Relaxed crystal structures

LiSi3N4 (Cmc21), relaxed in r2SCAN:
{"group": "Cmc2_1", "cell": {"a": 26.211, "b": 5.344, "c": 4.796}, "sites": [["Li", "8b", 0.1619, 0.1557, 0.28], ["Si", "8b", 0.0456, 0.1593, 0.2864], ["Si", "8b", 0.103, 0.6638, 0.2848], ["Si", "8b", 0.2207, 0.6605, 0.296], ["N", "8b", 0.0599, 0.1291, 0.6375], ["N", "8b", 0.0896, 0.6314, 0.6416], ["N", "8b", 0.1623, 0.7677, 0.2173], ["N", "8b", 0.2323, 0.6392, 0.6567]]}

BeB3N4 (P-43m), relaxed in r2SCAN:
{"group": "P-43m", "cell": {"a": 3.675}, "sites": [["Be", "1a", 0, 0, 0], ["B", "3c", 0, 0.5, 0.5], ["N", "4e", 0.2598, 0.2598, 0.2598]]}

LiSi3N4 (Pbcn), relaxed in r2SCAN:
{"group": "Pbcn", "cell": {"a": 26.086, "b": 5.342, "c": 4.8}, "sites": [["Li", "8d", 0.1617, 0.1561, 0.2795], ["Si", "8d", 0.0449, 0.1601, 0.2866], ["Si", "8d", 0.1025, 0.6638, 0.2845], ["Si", "8d", 0.2206, 0.6608, 0.2948], ["N", "8d", 0.0588, 0.1297, 0.6372], ["N", "8d", 0.0893, 0.6319, 0.6416], ["N", "8d", 0.1619, 0.7687, 0.216], ["N", "8d", 0.2322, 0.6391, 0.6554]]}

LiSi3N4 (Cm), relaxed in r2SCAN:
{"group": "Im", "cell": {"a": 8.142, "b": 9.169, "c": 4.845, "beta": 89.8}, "sites": [["Li", "2a", 0.505, 0, 0.88], ["Li", "2a", 0.3017, 0, 0.4376], ["Si", "4b", 0.1949, 0.1675, -0.0394], ["Si", "4b", 0.806, 0.1656, -0.035], ["Si", "4b", -0.0026, 0.1312, 0.4722], ["N", "4b", 0.1813, 0.1956, 0.3193], ["N", "4b", 0.8285, 0.2075, 0.3134], ["N", "4b", 0.0006, 0.1906, 0.8133], ["N", "2a", 0.2714, 0, 0.885], ["N", "2a", 0.7314, 0, 0.9004]]}
